Relaxed surfaces of Pt3Mg3Ge4 (Im-3m)

Miller indices refer to the conventional cell with roughly a = 8.9 Å. A slab's termination, or an adsorbate's site, needn't be the most stable one. Unless it was free, the lattice is the bulk crystal's, which may come from another functional.

A (111) slab (32 Ge, 24 Mg and 24 Pt atoms), relaxed in r2SCAN:
80
Lattice="12.648 0 0 6.324 10.9535 0 0 0 24.6619" pbc="T T F"
Ge 0 0 7.062
Ge 12.648 5.068 8.057
Ge 10.713 8.419 8.057
Ge 14.583 8.419 8.057
Pt 1.887 1.089 8.421
Pt 10.761 1.089 8.421
Pt 6.324 8.775 8.421
Mg 4.518 0.686 8.479
Mg 8.13 0.686 8.479
Mg 2.853 3.569 8.479
Mg 9.795 3.569 8.479
Mg 4.66 6.698 8.479
Mg 7.988 6.698 8.479
Ge 12.648 2.671 8.847
Ge 8.637 9.618 8.847
Ge 16.659 9.618 8.847
Pt 10.561 6.098 8.936
Pt 14.735 6.098 8.936
Pt 12.648 9.712 8.936
Ge 6.324 3.651 9.534
Ge 12.648 7.302 9.809
Pt 6.324 1.26 10.521
Pt 4.253 4.847 10.521
Pt 8.395 4.847 10.521
Ge 2.205 1.273 10.857
Ge 10.443 1.273 10.857
Ge 6.324 8.408 10.857
Mg 11.082 4.555 11.058
Mg 14.214 4.555 11.058
Mg 9.486 7.32 11.058
Mg 15.81 7.32 11.058
Mg 11.052 10.032 11.058
Mg 14.244 10.032 11.058
Pt 12.648 2.349 11.447
Pt 8.358 9.779 11.447
Pt 16.938 9.779 11.447
Ge 4.296 2.48 11.48
Ge 8.352 2.48 11.48
Ge 6.324 5.993 11.48
Ge 12.648 7.302 12.264
Ge 0 0 12.398
Ge 6.324 1.309 13.182
Ge 4.296 4.822 13.182
Ge 8.352 4.822 13.182
Pt 12.648 4.953 13.215
Pt 10.614 8.477 13.215
Pt 14.682 8.477 13.215
Mg 11.082 2.747 13.604
Mg 14.214 2.747 13.604
Mg 7.92 8.224 13.604
Mg 17.376 8.224 13.604
Mg 9.486 10.936 13.604
Mg 15.81 10.936 13.604
Ge 10.443 6.03 13.805
Ge 14.853 6.03 13.805
Ge 12.648 9.848 13.805
Pt 4.253 2.455 14.141
Pt 8.395 2.455 14.141
Pt 6.324 6.043 14.141
Ge 0 0 14.853
Ge 6.324 3.651 15.128
Pt 2.087 1.205 15.726
Pt 10.561 1.205 15.726
Pt 6.324 8.544 15.726
Ge 12.648 4.631 15.815
Ge 10.335 8.638 15.815
Ge 14.961 8.638 15.815
Mg 4.66 0.604 16.183
Mg 7.988 0.604 16.183
Mg 2.853 3.733 16.183
Mg 9.795 3.733 16.183
Pt 10.761 6.213 16.241
Pt 14.535 6.213 16.241
Mg 4.518 6.616 16.183
Mg 8.13 6.616 16.183
Pt 12.648 9.481 16.241
Ge 12.648 2.234 16.605
Ge 8.259 9.836 16.605
Ge 17.037 9.836 16.605
Ge 12.648 7.302 17.6

A (111) slab (32 Ge, 24 Mg and 24 Pt atoms), relaxed in r2SCAN with the first 32 atoms held:
80
Lattice="12.648 0 0 6.324 10.9535 0 0 0 23.7914" pbc="T T F"
Mg 11.067 4.564 10.17
Mg 14.229 4.564 10.17
Mg 9.486 7.302 10.17
Mg 15.81 7.302 10.17
Mg 11.067 10.041 10.17
Mg 14.229 10.041 10.17
Ge 4.21 2.431 10.597
Ge 8.438 2.431 10.597
Pt 12.648 2.414 10.585
Ge 6.324 6.092 10.597
Pt 8.414 9.747 10.585
Pt 16.882 9.747 10.585
Ge 0 0 11.468
Ge 12.648 7.302 11.453
Ge 6.324 1.21 12.324
Ge 4.21 4.872 12.324
Ge 8.438 4.872 12.324
Pt 12.648 4.889 12.336
Pt 10.558 8.509 12.336
Pt 14.738 8.509 12.336
Mg 3.162 0 12.751
Mg 9.486 0 12.751
Mg 1.581 2.738 12.751
Mg 11.067 2.738 12.751
Mg 4.743 8.215 12.751
Mg 7.905 8.215 12.751
Pt 4.234 2.444 13.167
Pt 8.414 2.444 13.167
Pt 6.324 6.065 13.167
Ge 10.534 6.082 13.179
Ge 14.762 6.082 13.179
Ge 12.648 9.743 13.179
Ge 12.648 5.076 7.223
Ge 10.72 8.416 7.223
Ge 14.576 8.416 7.223
Pt 1.917 1.107 7.522
Pt 10.731 1.107 7.522
Pt 6.324 8.74 7.522
Mg 4.526 0.695 7.602
Mg 8.122 0.695 7.602
Mg 2.865 3.572 7.602
Mg 9.783 3.572 7.602
Mg 4.663 6.686 7.602
Mg 7.985 6.686 7.602
Ge 12.648 2.608 7.911
Ge 8.582 9.65 7.911
Ge 16.714 9.65 7.911
Pt 10.556 6.094 8.053
Pt 14.74 6.094 8.053
Pt 12.648 9.718 8.053
Ge 6.324 3.651 8.841
Ge 12.648 7.302 8.97
Pt 6.324 1.242 9.679
Pt 4.237 4.856 9.679
Pt 8.411 4.856 9.679
Ge 2.102 1.214 9.927
Ge 10.546 1.214 9.927
Ge 6.324 8.526 9.927
Ge 6.324 3.651 13.889
Ge 0 0 13.976
Pt 2.112 1.22 14.852
Pt 10.536 1.22 14.852
Pt 6.324 8.514 14.852
Ge 12.648 4.726 14.968
Ge 10.417 8.59 14.968
Ge 14.879 8.59 14.968
Mg 4.748 0.882 15.458
Mg 7.9 0.882 15.458
Mg 3.138 3.671 15.458
Mg 9.51 3.671 15.458
Mg 4.714 6.401 15.458
Mg 7.934 6.401 15.458
Pt 10.63 6.137 15.583
Pt 14.666 6.137 15.583
Pt 12.648 9.633 15.583
Ge 12.648 2.239 15.679
Ge 8.263 9.834 15.679
Ge 17.033 9.834 15.679
Ge 6.324 3.651 16.266
Ge 12.648 7.302 16.57

A (211) slab (24 Ge, 18 Mg and 18 Pt atoms), relaxed in r2SCAN:
60
Lattice="7.7453 0 0 0 12.648 0 0 0 25.2735" pbc="T T F"
Ge 2.566 0.046 7.519
Mg 0.862 10.235 7.58
Mg 4.089 7.938 8.106
Mg 4.154 4.669 8.183
Ge 1.005 6.329 8.344
Ge 5.958 10.621 8.275
Pt 3.453 10.561 8.434
Pt 3.499 2.069 8.538
Ge 5.953 1.965 8.565
Pt 6.198 6.335 8.662
Ge 7.013 4.123 9.498
Pt 1.828 4.21 9.527
Pt 1.773 8.504 9.506
Ge 6.92 8.562 9.564
Mg 1.139 1.61 9.701
Pt 6.868 12.548 9.664
Ge 4.331 12.586 9.662
Mg 1.46 11.148 10.183
Ge 2.554 6.353 10.709
Mg 3.985 9.46 10.795
Mg 3.834 3.117 10.914
Ge 5.096 6.331 10.86
Mg 6.424 1.566 11.731
Mg 6.497 11.023 11.777
Ge 0.895 4.154 11.924
Pt 6.069 4.249 11.934
Ge 0.896 8.462 11.936
Ge 3.417 0.041 12.026
Pt 6.082 8.363 12.03
Pt 0.867 0.055 12.182
Pt 1.715 6.269 13.092
Ge 6.91 6.283 13.247
Pt 4.245 10.61 13.244
Pt 4.258 2.075 13.34
Ge 1.686 2.17 13.35
Ge 1.686 10.51 13.337
Mg 3.903 4.758 13.543
Mg 3.83 7.949 13.497
Mg 6.493 3.207 14.36
Ge 5.231 12.641 14.413
Mg 6.342 9.512 14.479
Ge 0.027 12.619 14.565
Mg 1.122 7.825 15.09
Mg 1.443 4.714 15.573
Pt 3.459 6.424 15.61
Ge 5.996 6.386 15.611
Pt 0.754 2.114 15.747
Ge 3.408 10.41 15.709
Ge 3.314 2.201 15.775
Pt 0.809 10.468 15.767
Pt 4.129 12.637 16.611
Pt 6.828 4.255 16.735
Ge 4.374 4.359 16.709
Pt 6.874 8.411 16.84
Ge 1.577 12.643 16.93
Ge 4.369 8.351 16.999
Mg 6.173 1.655 17.091
Mg 6.238 11.034 17.167
Mg 1.72 8.737 17.693
Ge 0.016 6.278 17.755

A (110) slab (32 Ge, 24 Mg and 24 Pt atoms), relaxed in r2SCAN:
80
Lattice="8.9435 0 0 0 12.648 0 0 0 26.968" pbc="T T F"
Mg 2.236 9.486 7.31
Mg 6.708 9.486 7.31
Ge 1.653 6.558 8.117
Ge 7.291 6.558 8.117
Ge 2.819 12.414 8.117
Ge 6.124 12.414 8.117
Pt 0 8.498 8.288
Pt 4.472 10.474 8.288
Pt 4.472 1.619 8.582
Pt 0 4.705 8.582
Mg 4.472 7.796 8.611
Mg 0 11.176 8.611
Mg 0 2.003 8.995
Mg 4.472 4.321 8.995
Pt 1.461 0.041 10.311
Pt 7.482 0.041 10.311
Pt 3.01 6.283 10.311
Pt 5.933 6.283 10.311
Ge 1.54 8.408 10.29
Ge 7.404 8.408 10.29
Ge 2.932 10.564 10.29
Ge 6.012 10.564 10.29
Ge 2.912 2.095 10.413
Ge 6.032 2.095 10.413
Ge 1.56 4.229 10.413
Ge 7.383 4.229 10.413
Mg 4.472 7.963 11.83
Mg 0 11.009 11.83
Mg 0 1.536 12.031
Mg 4.472 4.788 12.031
Pt 0 8.353 12.321
Pt 4.472 10.619 12.321
Ge 2.949 0.011 12.44
Ge 5.995 0.011 12.44
Ge 1.523 6.313 12.44
Ge 7.421 6.313 12.44
Pt 4.472 2.09 12.452
Pt 0 4.234 12.452
Mg 2.236 9.486 13.424
Mg 6.708 9.486 13.424
Mg 2.236 3.162 13.544
Mg 6.708 3.162 13.544
Ge 2.949 6.335 14.528
Ge 5.995 6.335 14.528
Pt 4.472 8.414 14.516
Pt 0 10.558 14.516
Ge 1.523 12.637 14.528
Ge 7.421 12.637 14.528
Pt 0 2.029 14.647
Pt 4.472 4.295 14.647
Mg 0 7.86 14.937
Mg 4.472 11.112 14.937
Mg 4.472 1.639 15.138
Mg 0 4.685 15.138
Ge 2.912 8.419 16.555
Ge 6.032 8.419 16.555
Ge 1.56 10.553 16.555
Ge 7.383 10.553 16.555
Ge 1.54 2.084 16.678
Ge 7.404 2.084 16.678
Ge 2.932 4.24 16.678
Ge 6.012 4.24 16.678
Pt 1.461 6.365 16.657
Pt 7.482 6.365 16.657
Pt 3.01 12.607 16.657
Pt 5.933 12.607 16.657
Mg 0 8.327 17.973
Mg 4.472 10.645 17.973
Mg 4.472 1.472 18.357
Mg 0 4.852 18.357
Pt 4.472 7.943 18.386
Pt 0 11.029 18.386
Pt 0 2.174 18.68
Pt 4.472 4.15 18.68
Ge 1.653 0.234 18.851
Ge 7.291 0.234 18.851
Ge 2.819 6.09 18.851
Ge 6.124 6.09 18.851
Mg 2.236 3.162 19.658
Mg 6.708 3.162 19.658

A (321) slab (40 Ge, 30 Mg and 30 Pt atoms), relaxed in r2SCAN:
100
Lattice="7.7453 0 0 -2.5818 19.3202 0 0 0 25.5014" pbc="T T F"
Ge 0.722 1.315 7.248
Mg 6.666 4.327 7.448
Pt 6.054 1.702 7.482
Pt 1.423 14.745 7.561
Ge -0.767 15.932 7.641
Mg 3.593 9.809 7.748
Ge 2.358 12.438 7.796
Ge 3.552 6.013 7.924
Mg 1.6 17.407 7.944
Ge 4.206 18.605 7.895
Mg 6.704 7.631 8.066
Pt -0.964 18.453 8.095
Pt 1.003 5.861 8.204
Mg 3.571 1.077 8.27
Ge 4.81 12.335 8.508
Mg 3.88 15.437 8.522
Ge 1.691 3.464 8.554
Pt 4.282 3.669 8.609
Ge 0.832 10.272 8.657
Pt 6.047 10.185 8.914
Ge 1.75 7.923 9.434
Pt 4.363 7.906 9.46
Pt -1.625 14.252 9.538
Ge 0.869 14.278 9.845
Mg 6.264 2.356 9.881
Ge 5.111 5.526 10.2
Mg -1.266 16.904 10.173
Mg 1.197 0.691 10.254
Ge 3.486 18.379 10.344
Ge -0.087 5.5 10.376
Ge -0.766 11.976 10.441
Pt 1.806 11.969 10.379
Pt 0.906 18.506 10.381
Mg 3.954 10.326 10.631
Pt 0.801 3.235 11.049
Ge 3.355 3.275 10.963
Mg 6.483 8.598 11.025
Mg 3.915 13.456 11.069
Ge 1.756 16.207 11.168
Pt 4.242 16.093 11.294
Pt 0.915 7.312 11.845
Ge 3.466 7.432 11.846
Ge 4.288 1.064 11.867
Pt 6.863 0.873 12.005
Mg 1.28 9.998 12.154
Mg -1.337 14.752 12.252
Pt 4.251 5.081 12.548
Mg 6.421 3.468 12.719
Ge 1.702 5.038 12.699
Ge -0.004 17.957 12.725
Ge 6.043 11.522 12.803
Mg 1.325 13.092 12.782
Ge 5.168 17.924 12.776
Pt 3.494 11.479 12.954
Mg 1.337 1.809 13.25
Mg 6.465 6.562 13.347
Pt 0.882 15.687 13.496
Ge 3.458 15.496 13.635
Ge 4.28 9.128 13.655
Pt -0.915 9.248 13.656
Pt 3.503 0.467 14.207
Ge 5.99 0.354 14.333
Mg 3.83 3.104 14.433
Mg 1.262 7.962 14.477
Pt -0.801 13.326 14.452
Ge 4.391 13.285 14.539
Mg 3.791 6.234 14.871
Ge 0.766 4.584 15.061
Pt 5.939 4.591 15.122
Ge 0.087 11.061 15.125
Pt 4.257 17.375 15.121
Mg -1.197 15.869 15.247
Ge 1.678 17.502 15.157
Ge 2.634 11.035 15.301
Mg -1.316 18.976 15.328
Mg 1.481 14.204 15.62
Ge 6.877 2.282 15.657
Pt 1.625 2.309 15.963
Pt 3.383 8.654 16.041
Ge 5.995 8.637 16.068
Pt 1.698 6.375 16.587
Ge -0.832 6.288 16.845
Pt 3.463 12.891 16.892
Ge -1.691 13.096 16.948
Mg 3.866 1.123 16.979
Ge 2.935 4.225 16.994
Mg 4.174 15.483 17.231
Pt -1.003 10.699 17.297
Mg 1.041 8.929 17.435
Pt -1.618 17.428 17.407
Ge 4.194 10.547 17.577
Ge 0.957 17.275 17.606
Mg 3.564 18.473 17.558
Ge 5.388 4.122 17.705
Mg 4.153 6.751 17.754
Ge 0.767 0.628 17.861
Pt 6.322 1.815 17.941
Pt 1.691 14.859 18.02
Mg 1.079 12.233 18.054
Ge -0.722 15.245 18.254
